Relaxed structures: R-3 CrI3(0001) on P63/mmc MoSe2(0001)

1 cell of CrI3(0001) on 4 of MoSe2(0001), with [1-210] along [11-20]; the film is strained by −3.9% and −3.9% in the plane and +4.3% along its normal. The learned potential PET-MAD placed the film on the substrate, for up to three pairs of terminations. DFT then relaxed up to 6 Å on each side of the interface, with the rest of the substrate held and the rest of the film rigid, and the same atoms of each slab alone.

The interface (8 Cr, 24 I, 16 Mo and 32 Se atoms), relaxed in r2SCAN+rVV10:
80
Lattice="6.6199 0 0 -3.31 5.733 0 0 0 64" pbc="T T F"
Se 1.66 0.955 6.619
Se 4.97 0.955 6.619
Se 0.005 3.822 6.619
Se 3.315 3.822 6.619
Mo 0.003 1.91 8.273
Mo 3.313 1.91 8.273
Mo -1.652 4.777 8.273
Mo 1.658 4.777 8.273
Se 1.657 0.954 9.922
Se 4.967 0.954 9.922
Se 0.002 3.821 9.922
Se 3.312 3.821 9.922
Se 0 1.911 13.207
Se 3.31 1.911 13.207
Se -1.655 4.777 13.207
Se 1.655 4.777 13.207
Mo 1.655 0.956 14.866
Mo 4.965 0.956 14.866
Mo 0 3.822 14.866
Mo 3.31 3.822 14.866
Se 0 1.911 16.526
Se 3.31 1.911 16.526
Se -1.655 4.777 16.526
Se 1.655 4.777 16.526
Se 1.655 0.956 19.77
Se 4.965 0.956 19.77
Se 0 3.822 19.77
Se 3.31 3.822 19.77
Mo 0 1.911 21.429
Mo 3.31 1.911 21.429
Mo -1.655 4.777 21.429
Mo 1.655 4.777 21.429
Se 1.655 0.956 23.088
Se 4.965 0.956 23.088
Se 0 3.822 23.088
Se 3.31 3.822 23.088
Se 0.03 1.91 26.36
Se 3.34 1.916 26.36
Se -1.619 4.78 26.36
Se 1.688 4.781 26.359
Mo 1.686 0.959 28.017
Mo 4.992 0.958 28.017
Mo 0.037 3.821 28.016
Mo 3.343 3.829 28.016
Se 0.026 1.908 29.672
Se 3.338 1.921 29.671
Se -1.613 4.779 29.667
Se 1.688 4.781 29.677
I 4.049 0.925 33.301
I 0.85 2.911 33.298
I -2.587 4.879 33.305
Cr 1.874 0.994 34.905
Cr 1.873 4.816 34.919
I -0.293 0.936 36.519
I 2.908 2.899 36.518
I -0.303 4.881 36.52
I 4.2 1.001 40.136
I 0.707 3.005 40.136
I -2.592 4.712 40.136
Cr -1.435 2.906 41.772
Cr 1.875 4.817 41.76
I -0.449 0.989 43.396
I 3.032 3.011 43.396
I -0.267 4.718 43.396
I 4.017 1.094 47.086
I 0.718 2.8 47.086
I -2.42 4.823 47.086
Cr 1.875 0.995 48.722
Cr -1.435 2.906 48.71
I -0.278 1.1 50.346
I 3.043 2.807 50.346
I -0.449 4.811 50.346
I 4.028 0.889 54.036
I 0.89 2.912 54.036
I -2.602 4.916 54.036
Cr 1.875 0.995 55.66
Cr 1.875 4.817 55.672
I -0.267 0.896 57.296
I 2.861 2.9 57.296
I -0.278 4.922 57.296

The strained slab of R-3 CrI3(0001) alone (8 Cr and 24 I atoms), relaxed in r2SCAN+rVV10:
32
Lattice="6.6199 0 0 -3.31 5.733 0 0 0 38.4" pbc="T T F"
I 4.046 0.929 7.183
I 0.847 2.907 7.183
I -2.577 4.88 7.183
Cr 1.876 0.995 8.789
Cr 1.875 4.817 8.794
I -0.292 0.933 10.403
I 2.906 2.902 10.403
I -0.298 4.881 10.403
I 4.2 1.001 14.095
I 0.708 3.004 14.095
I -2.591 4.711 14.095
Cr -1.434 2.905 15.731
Cr 1.876 4.816 15.719
I -0.449 0.988 17.355
I 3.032 3.011 17.355
I -0.267 4.717 17.355
I 4.018 1.093 21.045
I 0.719 2.8 21.045
I -2.42 4.823 21.045
Cr 1.876 0.994 22.681
Cr -1.434 2.905 22.669
I -0.278 1.1 24.305
I 3.043 2.806 24.305
I -0.449 4.81 24.305
I 4.029 0.889 27.995
I 0.89 2.912 27.995
I -2.602 4.915 27.995
Cr 1.876 0.994 29.619
Cr 1.876 4.816 29.631
I -0.267 0.895 31.255
I 2.861 2.899 31.255
I -0.278 4.922 31.255
